Relaxed surfaces of La9Pt26B10 (I4mm)

Miller indices refer to the conventional cell with roughly a = 4.0 Å, c = 92.6 Å. A slab's termination, or an adsorbate's site, needn't be the most stable one. Unless it was free, the lattice is the bulk crystal's, which may come from another functional.

A (001) slab (10 B, 9 La and 26 Pt atoms), relaxed in r2SCAN with the first 35 atoms held:
45
Lattice="4.0266 0 0 0 4.0266 0 0 0 60.3513" pbc="T T F"
Pt 2.013 0 14.01
Pt 0 2.013 14.01
B 2.013 2.013 14.945
La 0 0 16.509
Pt 2.013 2.013 17.073
Pt 2.013 0 19.146
Pt 0 2.013 19.146
B 2.013 2.013 20.102
La 0 0 21.648
Pt 2.013 2.013 22.234
Pt 2.013 0 24.306
Pt 0 2.013 24.306
B 2.013 2.013 25.258
La 0 0 26.803
Pt 2.013 2.013 27.389
Pt 2.013 0 29.461
Pt 0 2.013 29.461
B 2.013 2.013 30.413
La 0 0 31.956
Pt 2.013 2.013 32.543
Pt 2.013 0 34.617
Pt 0 2.013 34.617
B 2.013 2.013 35.57
La 0 0 37.111
Pt 2.013 2.013 37.701
Pt 2.013 0 39.774
Pt 0 2.013 39.774
B 2.013 2.013 40.725
La 0 0 42.27
Pt 2.013 2.013 42.857
Pt 2.013 0 44.927
Pt 0 2.013 44.927
B 2.013 2.013 45.893
La 0 0 47.41
Pt 2.013 2.013 48.043
B 0 0 8.174
Pt 2.013 0 8.721
Pt 0 2.013 8.721
B 2.013 2.013 9.809
La 0 0 11.389
Pt 2.013 2.013 11.917
Pt 2.013 0 50.132
Pt 0 2.013 50.132
B 2.013 2.013 51.11
La 0 0 52.327
